Relaxed structures from a DFT study of Ni on Ga's site at the threading edge (a-type) dislocation in GaN (P63mc)

They can include metastable forms and reference structures, such as a clean host or a free molecule. Learned potentials proposed many of the starting structures, and made any amorphous part.

The defect in the dipole's cell (Ga339N340Ni, net moment 1 μB), relaxed in r2SCAN:
680
Lattice="27.1054 0 -0.0001 1.511 27.6512 -0.0001 0 0 10.3674" pbc="T T T"
Ga 4.122 4.733 -0.001
Ga 7.867 4.751 0
Ga 17.973 9.803 0.003
Ga 21.074 9.769 0.002
Ga 24.166 9.849 0.001
Ga 14.91 9.944 0.002
Ga 27.194 10.047 -0.001
Ga 11.895 10.132 0.001
Ga 19.519 12.537 0.005
Ga 22.58 12.562 0.003
Ga 16.497 12.692 0.004
Ga 13.502 12.899 0.002
Ga 10.527 13.127 0.001
Ga 21.04 15.251 0.001
Ga 18.057 15.417 0.006
Ga 24.014 15.472 -0.001
Ga 15.083 15.667 0.005
Ga 12.083 15.866 0.004
Ga 9.047 16.017 0.003
Ga 5.967 16.058 0
Ga 22.411 18.128 0.025
Ga 16.745 18.418 0.013
Ga 13.71 18.607 0.007
Ga 10.629 18.748 0.004
Ga 4.372 18.797 -0.001
Ga 7.507 18.816 0.001
Ga 18.9 21.104 0.013
Ga 15.596 21.287 0.003
Ga 12.351 21.446 0.002
Ga 9.122 21.54 0
Ga 17.539 23.89 0.004
Ga 24.534 23.91 0.001
Ga 14.152 24.073 0.001
Ga 10.813 24.223 -0.001
Ga 15.946 26.657 0.001
Ga 12.557 26.834 0
N 17.975 9.811 1.948
N 21.077 9.774 1.946
N 24.171 9.856 1.944
N 14.905 9.956 1.949
N 11.878 10.148 1.947
N 27.21 10.057 1.942
N 3.035 10.379 1.923
N 8.943 10.421 1.925
N 5.988 10.652 1.9
N 19.523 12.549 1.939
N 22.573 12.573 1.937
N 16.505 12.707 1.945
N 25.577 12.782 1.938
N 13.51 12.92 1.947
N 1.433 13.071 1.935
N 10.534 13.14 1.94
N 4.437 13.297 1.928
N 7.526 13.317 1.93
N 21.032 15.263 1.921
N 18.055 15.432 1.939
N 24.009 15.484 1.931
N 15.09 15.69 1.949
N 26.967 15.788 1.937
N 12.092 15.884 1.946
N 2.882 15.993 1.937
N 9.059 16.035 1.942
N 5.968 16.072 1.939
N 19.607 18.103 1.915
N 22.425 18.146 1.926
N 16.719 18.443 1.95
N 25.345 18.502 1.93
N 13.701 18.623 1.949
N 1.272 18.696 1.938
N 4.378 18.802 1.943
N 7.511 18.822 1.946
N 10.631 18.758 1.948
N 23.41 21.217 1.866
N 26.549 21.338 1.942
N 2.666 21.48 1.948
N 19.52 1.533 1.962
N 16.192 1.587 1.964
N 22.859 1.576 1.963
N 12.821 1.741 1.964
N 26.252 1.726 1.962
N 2.561 1.907 1.965
N 9.424 1.921 1.967
N 5.996 2.084 1.973
N 17.88 4.277 1.959
N 21.165 4.264 1.958
N 24.474 4.335 1.959
N 14.585 4.37 1.961
N 0.732 4.494 1.962
N 11.243 4.533 1.964
N 4.169 4.706 1.971
N 7.819 4.724 1.972
N 19.523 7.006 1.954
N 22.734 7.028 1.953
N 16.321 7.072 1.955
N 25.957 7.144 1.953
N 13.119 7.213 1.956
N 2.093 7.362 1.951
N 9.892 7.413 1.953
N 5.211 7.797 1.951
N 6.78 7.808 1.951
N 18.786 21.101 1.964
N 15.558 21.29 1.956
N 12.342 21.442 1.956
N 5.897 21.548 1.952
N 9.123 21.534 1.954
N 21.031 23.655 1.976
N 17.539 23.859 1.971
N 24.552 23.911 1.964
N 14.152 24.052 1.963
N 27.949 24.077 1.956
N 4.196 24.219 1.957
N 10.816 24.205 1.961
N 7.509 24.264 1.959
N 19.351 26.463 1.969
N 22.714 26.468 1.966
N 15.949 26.627 1.966
N 26.141 26.639 1.962
N 2.442 26.811 1.961
N 12.56 26.808 1.964
N 5.832 26.963 1.964
N 9.183 26.963 1.966
Ga 17.85 0.675 2.59
Ga 21.193 0.676 2.589
Ga 14.475 0.82 2.591
Ga 24.587 0.824 2.59
Ga 0.888 0.997 2.591
Ga 11.087 0.999 2.593
Ga 4.308 1.167 2.589
Ga 7.682 1.168 2.59
Ga 16.216 3.437 2.591
Ga 19.52 3.381 2.591
Ga 22.832 3.423 2.59
Ga 12.881 3.584 2.591
Ga 26.187 3.564 2.59
Ga 2.484 3.749 2.595
Ga 9.499 3.766 2.595
Ga 5.996 3.964 2.596
Ga 17.907 6.121 2.592
Ga 21.136 6.106 2.592
Ga 14.684 6.215 2.592
Ga 24.376 6.175 2.591
Ga 0.531 6.331 2.589
Ga 11.448 6.376 2.591
Ga 3.819 6.531 2.591
Ga 8.174 6.552 2.592
Ga 19.519 8.844 2.595
Ga 16.399 8.913 2.596
Ga 22.651 8.866 2.594
Ga 25.759 8.98 2.594
Ga 13.322 9.057 2.596
Ga 1.7 9.189 2.595
Ga 10.291 9.247 2.596
Ga 4.61 9.555 2.588
Ga 7.378 9.571 2.589
Ga 17.976 11.641 2.597
Ga 21.058 11.601 2.595
Ga 24.134 11.687 2.593
Ga 14.945 11.8 2.596
Ga 27.149 11.901 2.59
Ga 11.946 12 2.594
Ga 3.005 12.201 2.59
Ga 8.973 12.243 2.592
Ga 5.987 12.409 2.59
Ga 19.509 14.36 2.597
Ga 22.577 14.388 2.591
Ga 16.502 14.54 2.596
Ga 25.573 14.618 2.587
Ga 13.528 14.769 2.595
Ga 1.431 14.904 2.588
Ga 10.531 14.972 2.593
Ga 4.443 15.102 2.592
Ga 7.506 15.123 2.593
Ga 21.051 17.048 2.585
Ga 18.073 17.245 2.596
Ga 23.976 17.314 2.578
Ga 15.146 17.536 2.598
Ga 26.917 17.626 2.585
Ga 12.125 17.722 2.594
Ga 2.851 17.817 2.589
Ga 5.949 17.893 2.591
Ga 9.055 17.859 2.593
Ga 20.045 19.819 2.604
Ga 17.065 20.258 2.588
Ga 25.021 20.322 2.559
Ga 13.895 20.453 2.588
Ga 28.199 20.519 2.58
Ga 4.299 20.629 2.585
Ga 10.706 20.588 2.589
Ga 7.506 20.651 2.588
Ga 19.202 22.915 2.6
Ga 22.889 22.93 2.577
Ga 15.781 23.116 2.591
Ga 26.303 23.156 2.577
Ga 2.555 23.309 2.583
Ga 12.443 23.275 2.589
Ga 5.863 23.382 2.587
Ga 9.148 23.369 2.589
Ga 21.035 25.554 2.586
Ga 17.61 25.707 2.589
Ga 24.471 25.735 2.588
Ga 14.213 25.889 2.591
Ga 27.882 25.909 2.587
Ga 10.841 26.047 2.59
Ga 4.166 26.059 2.588
Ga 7.507 26.107 2.589
Ni 22.342 19.929 2.717
N 17.911 6.125 4.546
N 21.129 6.112 4.545
N 14.708 6.215 4.545
N 24.35 6.18 4.543
N 0.449 6.322 4.54
N 11.533 6.363 4.542
N 3.562 6.489 4.52
N 8.437 6.509 4.522
N 19.515 8.839 4.54
N 16.401 8.903 4.54
N 22.644 8.86 4.538
N 13.339 9.041 4.538
N 25.743 8.968 4.535
N 1.662 9.168 4.53
N 10.332 9.223 4.534
N 4.538 9.54 4.501
N 7.453 9.556 4.502
N 17.965 11.625 4.536
N 21.056 11.589 4.534
N 24.141 11.671 4.531
N 14.936 11.78 4.538
N 27.156 11.883 4.531
N 11.942 11.979 4.537
N 3.002 12.194 4.521
N 8.979 12.236 4.525
N 5.988 12.373 4.511
N 19.494 14.338 4.528
N 22.586 14.365 4.523
N 16.489 14.521 4.534
N 25.585 14.599 4.526
N 13.518 14.748 4.54
N 1.44 14.892 4.528
N 10.523 14.96 4.535
N 4.45 15.085 4.526
N 7.499 15.106 4.528
N 21.019 16.998 4.502
N 18.072 17.233 4.522
N 23.977 17.288 4.51
N 15.15 17.519 4.543
N 26.91 17.613 4.528
N 12.123 17.71 4.541
N 2.849 17.808 4.533
N 9.05 17.85 4.538
N 5.946 17.887 4.535
N 17.136 20.251 4.546
N 24.921 20.309 4.53
N 13.914 20.452 4.549
N 28.168 20.522 4.539
N 4.289 20.635 4.542
N 10.709 20.59 4.546
N 7.503 20.655 4.544
N 26.291 23.172 4.547
N 2.551 23.329 4.548
N 5.862 23.399 4.549
N 17.846 0.698 4.557
N 21.196 0.7 4.556
N 14.473 0.847 4.555
N 24.585 0.852 4.554
N 0.887 1.027 4.555
N 11.087 1.024 4.557
N 4.314 1.201 4.56
N 7.677 1.2 4.561
N 19.519 3.397 4.552
N 22.83 3.442 4.551
N 16.217 3.453 4.552
N 12.889 3.6 4.553
N 26.179 3.583 4.551
N 2.471 3.764 4.559
N 9.513 3.777 4.56
N 5.996 4.024 4.572
N 20.186 19.839 4.563
N 21.759 19.848 4.559
N 19.213 22.935 4.571
N 22.85 22.961 4.556
N 15.791 23.128 4.56
N 12.445 23.291 4.554
N 9.148 23.384 4.551
N 21.032 25.581 4.564
N 17.608 25.737 4.557
N 24.465 25.758 4.555
N 14.212 25.915 4.556
N 27.881 25.938 4.552
N 4.169 26.088 4.554
N 7.507 26.13 4.554
N 10.836 26.073 4.556
Ga 4.884 7.715 5.085
Ga 7.11 7.73 5.086
Ga 16.189 1.612 5.182
Ga 19.521 1.554 5.181
Ga 22.861 1.603 5.181
Ga 12.821 1.766 5.182
Ga 26.248 1.752 5.181
Ga 2.556 1.932 5.181
Ga 9.428 1.943 5.182
Ga 5.996 2.118 5.179
Ga 17.881 4.291 5.181
Ga 21.163 4.279 5.18
Ga 14.591 4.384 5.179
Ga 24.467 4.352 5.179
Ga 0.712 4.508 5.176
Ga 11.263 4.543 5.177
Ga 4.122 4.734 5.183
Ga 7.867 4.751 5.184
Ga 19.522 7.011 5.182
Ga 22.721 7.033 5.181
Ga 16.332 7.073 5.182
Ga 25.912 7.145 5.178
Ga 13.165 7.209 5.179
Ga 1.946 7.353 5.178
Ga 10.042 7.401 5.179
Ga 17.972 9.802 5.187
Ga 21.074 9.769 5.186
Ga 24.166 9.849 5.185
Ga 14.909 9.943 5.186
Ga 27.194 10.047 5.183
Ga 11.894 10.132 5.185
Ga 3.012 10.377 5.177
Ga 8.968 10.417 5.179
Ga 5.989 10.576 5.166
Ga 19.517 12.534 5.19
Ga 22.58 12.561 5.187
Ga 16.494 12.689 5.188
Ga 25.587 12.768 5.181
Ga 13.501 12.898 5.186
Ga 1.441 13.061 5.18
Ga 10.526 13.126 5.184
Ga 4.45 13.269 5.181
Ga 7.513 13.289 5.182
Ga 21.035 15.242 5.192
Ga 18.049 15.411 5.191
Ga 24.015 15.469 5.181
Ga 15.08 15.665 5.189
Ga 26.974 15.772 5.179
Ga 12.081 15.866 5.188
Ga 2.89 15.977 5.182
Ga 9.046 16.017 5.186
Ga 5.966 16.058 5.183
Ga 19.629 18.063 5.208
Ga 22.399 18.098 5.18
Ga 16.733 18.418 5.196
Ga 25.312 18.482 5.177
Ga 13.704 18.608 5.191
Ga 1.259 18.686 5.18
Ga 10.626 18.748 5.187
Ga 4.371 18.797 5.183
Ga 7.505 18.816 5.185
Ga 18.825 21.118 5.199
Ga 23.19 21.131 5.162
Ga 15.581 21.286 5.185
Ga 26.487 21.333 5.171
Ga 12.346 21.446 5.184
Ga 2.646 21.487 5.178
Ga 9.12 21.54 5.183
Ga 5.889 21.556 5.181
Ga 21.034 23.702 5.19
Ga 17.534 23.898 5.191
Ga 24.539 23.913 5.179
Ga 14.15 24.075 5.186
Ga 27.942 24.098 5.178
Ga 4.194 24.24 5.18
Ga 10.812 24.224 5.183
Ga 7.506 24.281 5.182
Ga 19.348 26.494 5.181
Ga 22.72 26.497 5.18
Ga 15.945 26.659 5.184
Ga 26.138 26.664 5.182
Ga 2.44 26.839 5.181
Ga 12.557 26.835 5.184
Ga 5.834 26.99 5.18
Ga 9.177 26.988 5.181
N 19.521 1.532 7.146
N 16.192 1.588 7.148
N 22.858 1.575 7.146
N 12.819 1.744 7.148
N 26.251 1.725 7.146
N 2.561 1.908 7.149
N 17.881 4.278 7.143
N 21.165 4.263 7.142
N 24.474 4.334 7.143
N 14.585 4.37 7.145
N 0.732 4.494 7.146
N 11.242 4.534 7.147
N 19.524 7.007 7.138
N 22.734 7.029 7.137
N 16.321 7.072 7.139
N 25.956 7.143 7.137
N 13.119 7.213 7.14
N 2.093 7.361 7.135
N 9.892 7.413 7.137
N 5.211 7.797 7.134
N 6.78 7.807 7.135
N 17.976 9.812 7.132
N 21.077 9.775 7.13
N 24.171 9.857 7.128
N 14.905 9.954 7.133
N 11.877 10.147 7.13
N 27.211 10.055 7.125
N 3.035 10.378 7.106
N 8.943 10.42 7.108
N 5.988 10.652 7.084
N 19.524 12.554 7.124
N 22.572 12.577 7.121
N 16.502 12.703 7.129
N 25.58 12.777 7.121
N 13.509 12.918 7.131
N 1.434 13.07 7.119
N 10.533 13.139 7.123
N 4.437 13.296 7.112
N 7.526 13.317 7.114
N 21.034 15.285 7.11
N 18.046 15.425 7.123
N 24.018 15.472 7.114
N 15.085 15.687 7.133
N 26.97 15.785 7.12
N 12.089 15.883 7.13
N 2.883 15.993 7.121
N 9.058 16.034 7.125
N 5.969 16.071 7.123
N 19.571 18.1 7.111
N 22.481 18.117 7.09
N 16.698 18.443 7.135
N 25.355 18.498 7.114
N 13.689 18.623 7.133
N 1.279 18.697 7.121
N 4.38 18.802 7.126
N 7.51 18.822 7.129
N 10.625 18.758 7.131
N 18.587 21.156 7.124
N 23.453 21.173 7.094
N 15.5 21.298 7.138
N 26.572 21.342 7.122
N 12.322 21.446 7.138
N 2.673 21.482 7.131
N 5.897 21.549 7.135
N 9.117 21.536 7.137
N 24.554 23.9 7.143
N 14.142 24.059 7.147
N 27.952 24.079 7.139
N 4.197 24.22 7.141
N 10.812 24.208 7.144
N 7.508 24.265 7.143
N 15.943 26.635 7.149
N 26.139 26.636 7.146
N 2.442 26.811 7.145
N 12.557 26.811 7.148
N 5.832 26.964 7.148
N 9.182 26.964 7.149
N 9.423 1.922 7.15
N 5.996 2.084 7.156
N 4.169 4.706 7.154
N 7.819 4.725 7.156
N 21.026 23.643 7.162
N 17.518 23.885 7.155
N 19.35 26.463 7.152
N 22.713 26.463 7.151
Ga 19.913 19.93 7.675
Ga 22.142 19.941 7.665
Ga 17.851 0.675 7.773
Ga 21.193 0.673 7.772
Ga 14.473 0.825 7.776
Ga 24.586 0.822 7.774
Ga 0.888 0.997 7.775
Ga 11.086 1.001 7.776
Ga 4.308 1.167 7.773
Ga 7.681 1.169 7.773
Ga 16.216 3.438 7.775
Ga 19.521 3.381 7.774
Ga 22.832 3.422 7.774
Ga 12.881 3.586 7.775
Ga 26.187 3.563 7.774
Ga 2.484 3.749 7.779
Ga 9.499 3.767 7.779
Ga 5.995 3.964 7.779
Ga 17.907 6.121 7.776
Ga 21.136 6.106 7.775
Ga 14.684 6.215 7.776
Ga 24.375 6.175 7.774
Ga 0.53 6.331 7.773
Ga 11.448 6.376 7.774
Ga 3.819 6.531 7.774
Ga 8.174 6.553 7.776
Ga 19.519 8.845 7.779
Ga 16.4 8.914 7.78
Ga 22.651 8.866 7.778
Ga 25.758 8.98 7.778
Ga 13.322 9.057 7.78
Ga 1.7 9.188 7.779
Ga 10.29 9.247 7.78
Ga 4.61 9.555 7.772
Ga 7.377 9.571 7.772
Ga 17.977 11.643 7.781
Ga 21.058 11.603 7.779
Ga 24.132 11.688 7.777
Ga 14.943 11.797 7.78
Ga 27.151 11.898 7.774
Ga 11.945 11.999 7.778
Ga 3.006 12.2 7.774
Ga 8.972 12.242 7.776
Ga 5.987 12.408 7.774
Ga 19.511 14.37 7.78
Ga 22.576 14.393 7.776
Ga 16.497 14.535 7.781
Ga 25.58 14.608 7.772
Ga 13.524 14.767 7.779
Ga 1.434 14.902 7.772
Ga 10.529 14.971 7.777
Ga 4.444 15.101 7.775
Ga 7.506 15.122 7.777
Ga 21.041 17.08 7.771
Ga 18.055 17.24 7.784
Ga 24.009 17.29 7.773
Ga 15.133 17.533 7.781
Ga 26.929 17.622 7.769
Ga 12.117 17.72 7.778
Ga 2.855 17.816 7.773
Ga 5.949 17.893 7.775
Ga 9.053 17.858 7.777
Ga 16.99 20.264 7.788
Ga 25.072 20.314 7.76
Ga 13.866 20.454 7.775
Ga 28.213 20.52 7.765
Ga 4.302 20.629 7.77
Ga 10.696 20.588 7.774
Ga 7.504 20.651 7.772
Ga 19.166 22.914 7.779
Ga 22.902 22.931 7.763
Ga 15.769 23.119 7.771
Ga 26.311 23.155 7.763
Ga 2.558 23.31 7.767
Ga 12.438 23.278 7.772
Ga 5.863 23.382 7.771
Ga 9.146 23.37 7.772
Ga 21.032 25.548 7.77
Ga 17.603 25.719 7.776
Ga 24.471 25.729 7.771
Ga 14.209 25.894 7.775
Ga 27.883 25.909 7.771
Ga 10.839 26.049 7.774
Ga 4.166 26.059 7.772
Ga 7.506 26.108 7.772
N 17.846 0.699 9.741
N 21.196 0.701 9.739
N 14.473 0.847 9.74
N 24.585 0.851 9.737
N 0.887 1.027 9.739
N 11.087 1.024 9.741
N 4.314 1.201 9.744
N 7.677 1.2 9.745
N 19.519 3.397 9.735
N 22.83 3.442 9.735
N 16.217 3.453 9.736
N 12.889 3.599 9.737
N 26.179 3.583 9.735
N 2.471 3.763 9.743
N 9.513 3.777 9.744
N 17.911 6.126 9.729
N 21.128 6.112 9.729
N 14.708 6.215 9.728
N 24.35 6.18 9.727
N 0.449 6.322 9.723
N 11.533 6.363 9.725
N 3.562 6.489 9.704
N 8.437 6.509 9.705
N 19.515 8.84 9.723
N 16.401 8.904 9.723
N 22.644 8.86 9.721
N 13.34 9.041 9.722
N 25.743 8.968 9.718
N 1.662 9.168 9.714
N 10.333 9.223 9.717
N 4.539 9.539 9.684
N 7.453 9.556 9.686
N 17.967 11.627 9.72
N 21.056 11.59 9.718
N 24.141 11.671 9.715
N 14.938 11.782 9.722
N 27.156 11.883 9.715
N 11.943 11.979 9.721
N 3.002 12.194 9.705
N 8.979 12.236 9.708
N 5.989 12.373 9.695
N 19.499 14.342 9.71
N 22.589 14.365 9.706
N 16.495 14.526 9.72
N 25.586 14.599 9.711
N 13.52 14.749 9.724
N 1.441 14.891 9.712
N 10.525 14.96 9.719
N 4.451 15.085 9.71
N 7.5 15.106 9.712
N 21.046 17.008 9.684
N 18.09 17.241 9.713
N 23.979 17.291 9.702
N 15.158 17.52 9.727
N 26.914 17.612 9.711
N 12.127 17.711 9.726
N 2.851 17.808 9.717
N 9.052 17.85 9.722
N 5.947 17.887 9.719
N 20.259 19.849 9.722
N 21.819 19.861 9.696
N 24.923 20.303 9.713
N 13.921 20.452 9.738
N 28.168 20.523 9.725
N 4.29 20.635 9.726
N 10.712 20.59 9.732
N 7.504 20.655 9.728
N 22.847 22.967 9.726
N 15.793 23.127 9.742
N 26.289 23.171 9.731
N 2.551 23.329 9.732
N 12.446 23.291 9.738
N 5.862 23.399 9.733
N 9.148 23.384 9.735
N 21.031 25.586 9.746
N 17.609 25.735 9.745
N 24.465 25.755 9.738
N 14.212 25.915 9.741
N 27.881 25.938 9.736
N 4.169 26.088 9.737
N 7.507 26.13 9.738
N 10.837 26.073 9.74
N 5.997 4.024 9.756
N 17.161 20.254 9.75
N 19.218 22.934 9.752
Ga 4.884 7.715 10.269
Ga 7.11 7.73 10.27
Ga 16.189 1.612 10.365
Ga 19.521 1.555 10.364
Ga 22.861 1.603 10.364
Ga 12.821 1.765 10.366
Ga 26.248 1.752 10.365
Ga 2.555 1.932 10.365
Ga 9.428 1.943 10.366
Ga 5.996 2.118 10.363
Ga 17.881 4.292 10.365
Ga 21.163 4.279 10.364
Ga 14.591 4.384 10.363
Ga 24.467 4.353 10.362
Ga 0.712 4.508 10.36
Ga 11.263 4.543 10.361
Ga 19.522 7.011 10.366
Ga 22.721 7.034 10.365
Ga 16.333 7.074 10.365
Ga 25.912 7.145 10.362
Ga 13.166 7.21 10.363
Ga 1.946 7.353 10.362
Ga 10.042 7.401 10.363
Ga 3.012 10.377 10.361
Ga 8.968 10.417 10.363
Ga 5.989 10.576 10.35
Ga 25.586 12.769 10.366
Ga 1.442 13.061 10.364
Ga 4.45 13.269 10.364
Ga 7.513 13.289 10.366
Ga 26.975 15.772 10.363
Ga 2.891 15.977 10.366
Ga 19.66 18.09 10.362
Ga 25.317 18.482 10.362
Ga 1.261 18.686 10.365
Ga 23.179 21.132 10.356
Ga 26.48 21.332 10.358
Ga 2.645 21.487 10.363
Ga 5.89 21.556 10.365
Ga 21.039 23.708 10.364
Ga 27.94 24.097 10.363
Ga 4.193 24.24 10.364
Ga 7.507 24.281 10.365
Ga 19.348 26.495 10.365
Ga 22.721 26.498 10.363
Ga 26.137 26.663 10.365
Ga 2.44 26.839 10.365
Ga 5.834 26.989 10.364
Ga 9.177 26.988 10.365
